Relaxed surfaces of ZnRh2O4 (Fd-3m)

Miller indices refer to the conventional cell with roughly a = 8.5 Å. A slab's termination, or an adsorbate's site, needn't be the most stable one. Unless it was free, the lattice is the bulk crystal's, which may come from another functional.

A (111) slab (48 O, 24 Rh and 12 Zn atoms), relaxed in r2SCAN+rVV10:
84
Lattice="6.0068 0 0 0 10.4041 0 0 0 29.0536" pbc="T T F"
Rh 4.505 2.512 7.122
Zn 1.502 4.358 8.321
O 4.505 1.017 8.425
O 3.118 3.382 8.412
O 5.892 3.382 8.412
Zn 4.505 9.49 8.361
O 1.502 0.859 8.587
O 4.505 6.071 8.574
O 1.502 6.175 8.571
O 0.106 8.627 8.572
O 2.897 8.627 8.572
Rh 0.008 1.72 9.615
Rh 2.995 1.72 9.615
Rh 4.505 4.339 9.591
Rh 0.003 6.941 9.591
Rh 3 6.941 9.591
Rh 1.502 9.532 9.609
O 4.505 2.599 10.704
O 1.502 7.8 10.723
O 0.102 0.074 10.804
O 2.901 0.074 10.804
O 1.502 2.456 10.789
O 3.123 5.251 10.776
O 5.888 5.251 10.776
O 4.505 7.685 10.792
Zn 1.502 4.338 11.474
Zn 4.505 9.531 11.493
Rh 1.502 0.858 12.078
Rh 4.505 6.074 12.053
Zn 4.505 2.598 12.668
Zn 1.502 7.804 12.674
O 4.505 4.471 13.332
O 3.126 6.869 13.337
O 5.884 6.869 13.337
O 0.116 1.663 13.351
O 2.887 1.663 13.351
O 1.502 4.331 13.437
O 1.502 9.672 13.358
O 4.505 9.54 13.458
Rh 3.005 0 14.538
Rh 6.005 0 14.538
Rh 1.502 2.601 14.527
Rh 3.005 5.202 14.515
Rh 6.005 5.202 14.515
Rh 4.505 7.803 14.527
O 1.502 0.871 15.617
O 4.505 6.066 15.596
O 4.505 0.731 15.721
O 0.116 3.539 15.703
O 2.887 3.539 15.703
O 1.502 5.934 15.696
O 3.126 8.737 15.717
O 5.884 8.737 15.717
Zn 4.505 2.604 16.386
Zn 1.502 7.802 16.379
Rh 1.502 4.344 16.975
Rh 4.505 9.532 17.001
Zn 1.502 0.864 17.579
Zn 4.505 6.075 17.56
O 0.102 5.128 18.249
O 2.901 5.128 18.249
O 4.505 2.603 18.35
O 1.502 2.746 18.265
O 1.502 7.806 18.33
O 4.505 7.921 18.262
O 3.123 10.356 18.278
O 5.888 10.356 18.278
Rh 0.008 3.482 19.439
Rh 2.995 3.482 19.439
Rh 1.502 6.074 19.445
Rh 4.505 0.863 19.463
Rh 0.003 8.665 19.463
Rh 3 8.665 19.463
O 1.502 4.343 20.467
O 0.106 6.98 20.482
O 2.897 6.98 20.482
O 1.502 9.431 20.482
O 4.505 9.535 20.48
O 3.118 1.82 20.642
O 5.892 1.82 20.642
O 4.505 4.185 20.629
Zn 1.502 0.844 20.732
Zn 4.505 6.116 20.693
Rh 4.505 2.69 21.932

A (111) slab (24 O, 12 Rh and 6 Zn atoms), relaxed in r2SCAN+rVV10 with the first 16 atoms held:
42
Lattice="6.0068 0 0 -3.0034 5.2021 0 0 0 28.4406" pbc="T T F"
Zn -1.502 4.335 11.461
Rh 4.505 0.867 12.075
Zn 1.502 2.601 12.688
O -0.116 1.667 13.348
O 3.119 1.667 13.348
O 1.502 4.469 13.348
O -1.502 4.335 13.442
Rh 0 0 14.527
Rh 3.003 0 14.527
Rh -1.502 2.601 14.527
O 4.505 0.867 15.611
O 1.502 0.734 15.706
O -0.116 3.535 15.706
O 3.119 3.535 15.706
Zn 1.502 2.601 16.366
Rh -1.502 4.335 16.979
Rh 1.502 2.601 7.074
Zn -1.502 4.335 8.303
O 1.502 1.007 8.422
O 0.121 3.398 8.422
O 2.882 3.398 8.422
O 4.505 0.867 8.569
Rh -0.007 1.73 9.603
Rh 3.011 1.73 9.603
Rh 1.502 4.343 9.603
O 1.502 2.601 10.706
O 3.12 0.067 10.783
O 5.89 0.067 10.783
O 4.505 2.467 10.783
Zn 4.505 0.867 17.585
O -1.502 2.731 18.245
O -2.891 5.137 18.245
O -0.112 5.137 18.245
O 1.502 2.601 18.32
Rh 1.502 0.874 19.448
Rh 0.006 3.464 19.448
Rh 2.997 3.464 19.448
O 0.093 1.788 20.446
O 2.911 1.788 20.446
O 1.502 4.228 20.446
O -1.502 4.335 20.446
Zn 4.505 0.867 20.691

A (100) slab (24 O, 12 Rh and 6 Zn atoms), relaxed in r2SCAN+rVV10 with the first 14 atoms held:
42
Lattice="6.0068 0 0 0 6.0068 0 0 0 26.1023" pbc="T T F"
O 4.505 1.386 11.417
O 4.505 4.621 11.417
Rh 0 0 11.499
Rh 3.003 0 11.499
O 1.502 1.386 11.581
O 1.502 4.621 11.581
Zn 4.505 3.003 12.561
O 0.116 0 13.541
O 2.888 0 13.541
Rh 1.502 1.502 13.623
Rh 1.502 4.505 13.623
O 0.116 3.003 13.705
O 2.888 3.003 13.705
Zn 4.505 0 14.685
O 1.502 1.643 7.248
O 1.502 4.364 7.248
Rh 0.052 3.003 7.295
Rh 2.951 3.003 7.295
O 4.505 1.729 7.367
O 4.505 4.278 7.367
Zn 1.502 0 8.229
Rh 4.505 1.498 9.346
O 3.119 3.003 9.27
O 5.891 3.003 9.27
Rh 4.505 4.509 9.346
O 3.128 0 9.468
O 5.882 0 9.468
Zn 1.502 3.003 10.418
O 1.502 1.631 15.682
Rh 3.021 3.003 15.733
Rh 5.99 3.003 15.733
O 1.502 4.376 15.682
O 4.505 1.631 15.819
O 4.505 4.376 15.819
Zn 1.502 0 16.831
O 3.204 3.003 17.81
O 5.806 3.003 17.81
O 3.122 0 17.922
O 5.888 0 17.922
Rh 4.505 1.417 17.903
Rh 4.505 4.589 17.903
Zn 1.502 3.003 18.236

A (311) slab (64 O, 32 Rh and 16 Zn atoms), relaxed in r2SCAN+rVV10:
112
Lattice="10.4041 0 0 3.468 11.5022 0 0 0 24.5853" pbc="T T F"
Rh 5.845 6.081 7.691
O 6.257 1.234 7.766
O 6.89 4.386 7.764
O 7.65 6.921 7.776
O 2.722 7.025 7.801
O 8.863 9.881 7.778
O 1.042 1.248 7.88
O 1.869 4.139 7.922
O 3.588 9.897 7.949
Rh 3.405 5.252 8.432
Rh 8.536 5.271 8.393
Rh 4.261 8.12 8.449
Rh 10.132 11.058 8.363
Zn 9.753 1.73 8.517
Rh 2.6 2.326 8.464
Zn 11.471 7.555 8.487
Rh 5.208 10.995 8.478
Zn 6.062 2.873 8.705
Zn 7.79 8.635 8.725
O 3.332 0.558 9.014
O 8.554 0.38 9.131
O 4.201 3.459 9.125
O 9.526 3.542 9.104
O 10.304 6.172 9.126
O 5.916 9.171 9.152
O 11.238 9.326 9.153
O 4.888 6.368 9.27
Rh 11.276 4.456 9.672
Rh 12.988 10.186 9.696
O 1.82 2.73 10.25
O 7.938 5.447 10.294
O 4.341 11.099 10.267
O 9.655 11.207 10.318
O 2.577 5.361 10.355
O 3.52 8.482 10.367
O 6.997 2.594 10.481
O 8.72 8.351 10.503
Zn 4.264 0.277 10.644
Zn 6.083 6.015 10.807
Rh 7.781 0.781 10.976
Rh 3.474 3.66 11.013
Rh 8.664 3.656 10.959
Rh 9.523 6.544 10.976
Rh 5.196 9.411 11.035
Rh 10.377 9.429 10.994
Zn 0.905 1.3 11.344
Zn 2.601 7.052 11.4
O 10.322 4.728 11.487
O 12.049 10.484 11.528
O 9.412 1.861 11.615
O 11.12 7.633 11.644
O 4.337 1.954 11.729
O 6.859 10.355 11.748
O 5.132 4.595 11.756
O 6.062 7.715 11.775
Rh 6.071 2.863 12.282
Rh 7.801 8.639 12.303
O 7.013 1.147 12.838
O 7.81 3.787 12.81
O 8.74 6.908 12.829
O 2.752 3.87 12.942
O 9.535 9.549 12.857
O 4.46 9.641 12.97
O 1.823 1.018 13.057
O 3.55 6.774 13.099
Zn 11.271 4.45 13.185
Zn 12.968 10.202 13.242
Rh 3.495 2.073 13.592
Rh 8.676 2.091 13.55
Rh 4.349 4.959 13.609
Rh 5.208 7.846 13.626
Rh 10.398 7.842 13.573
Rh 6.091 10.721 13.609
Zn 7.789 5.488 13.779
Zn 9.608 11.225 13.941
O 5.152 3.151 14.082
O 6.875 8.909 14.104
O 10.352 3.02 14.218
O 11.295 6.142 14.23
O 4.217 0.295 14.267
O 9.532 0.403 14.319
O 5.934 6.056 14.292
O 12.053 8.772 14.335
Rh 0.884 1.316 14.889
Rh 2.597 7.046 14.913
O 8.984 5.134 15.315
O 2.634 2.176 15.432
O 7.956 2.331 15.433
O 3.569 5.33 15.46
O 4.347 7.96 15.481
O 9.671 8.044 15.46
O 5.318 11.122 15.454
O 10.541 10.944 15.572
Zn 6.082 2.867 15.861
Zn 7.81 8.629 15.881
Rh 8.664 0.507 16.107
Rh 9.612 3.383 16.136
Zn 2.402 3.947 16.098
Rh 11.272 9.177 16.121
Zn 4.119 9.773 16.068
Rh 3.74 0.444 16.222
Rh 5.336 6.231 16.192
Rh 10.468 6.25 16.153
O 10.284 1.605 16.637
O 12.003 7.364 16.663
O 12.83 10.254 16.705
O 5.009 1.621 16.808
O 11.15 4.477 16.784
O 6.222 4.581 16.809
O 6.983 7.116 16.821
O 7.616 10.268 16.819
Rh 8.027 5.421 16.894

A (211) slab (48 O, 24 Rh and 12 Zn atoms), relaxed in r2SCAN+rVV10 with the first 36 atoms held:
84
Lattice="6.0068 0 0 0 14.7136 0 0 0 24.7441" pbc="T T F"
O 1.502 13.44 10.505
Zn 4.505 0.613 10.638
Rh 1.502 2.452 10.638
Zn 4.505 4.291 10.638
O 4.505 6.272 10.638
Rh 4.505 9.809 10.638
O 4.505 13.346 10.638
O 1.502 6.178 10.772
O 3.119 11.082 11.438
O 5.891 11.082 11.438
Rh 0 7.357 11.505
Rh 3.003 7.357 11.505
O 0.116 3.631 11.572
O 2.888 3.631 11.572
O 4.505 8.536 12.239
O 1.502 1.368 12.372
Rh 1.502 4.905 12.372
O 1.502 8.441 12.372
Zn 1.502 10.422 12.372
Rh 4.505 12.261 12.372
Zn 1.502 14.101 12.372
O 4.505 1.273 12.506
Rh 0 2.452 13.239
Rh 3.003 2.452 13.239
O 0.116 6.178 13.172
O 2.888 6.178 13.172
O 3.119 13.44 13.306
O 5.891 13.44 13.306
O 1.502 3.631 13.973
Rh 4.505 0 14.106
O 4.505 3.537 14.106
Zn 4.505 5.518 14.106
Rh 1.502 7.357 14.106
Zn 4.505 9.196 14.106
O 4.505 11.177 14.106
O 1.502 11.082 14.24
Rh 1.502 12.188 7.149
O 4.505 1.467 7.257
O 1.502 1.357 7.364
Zn 4.505 14.374 7.661
O 3.03 6.345 8.046
O 5.98 6.345 8.046
Rh 3.028 2.506 8.08
Rh 5.982 2.506 8.08
O 0.109 13.444 8.102
O 2.894 13.444 8.102
O 4.505 3.603 8.839
Rh 4.505 7.103 8.795
Rh 1.502 0.021 8.868
O 1.502 3.575 8.945
Zn 1.502 5.556 8.877
O 1.502 11.152 8.9
O 4.505 11.088 9.094
Zn 1.502 9.249 9.309
O 0.119 1.301 9.659
O 2.884 1.301 9.659
O 3.163 8.513 9.833
O 5.847 8.513 9.833
Rh 3.011 12.247 9.767
Rh 5.999 12.247 9.767
O 3.138 1.306 14.916
O 5.872 1.306 14.916
O 0.13 8.526 15.026
O 2.874 8.526 15.026
Rh 0 12.27 15.007
Rh 3.004 12.27 15.007
Zn 1.502 0.449 15.377
O 4.505 13.435 15.646
O 1.502 13.345 15.703
O 1.502 6.303 15.846
O 4.505 6.456 15.816
Rh 4.505 2.573 15.869
Zn 1.502 4.302 15.891
Rh 1.502 9.82 15.87
O 0.083 11.008 16.515
O 2.92 11.008 16.515
O 3.167 3.744 16.744
O 5.843 3.744 16.744
Rh 3.007 7.421 16.776
Rh 6.003 7.421 16.776
Zn 4.505 10.205 17.093
Rh 4.505 5.164 17.168
O 1.502 8.483 17.474
O 4.505 8.403 17.636
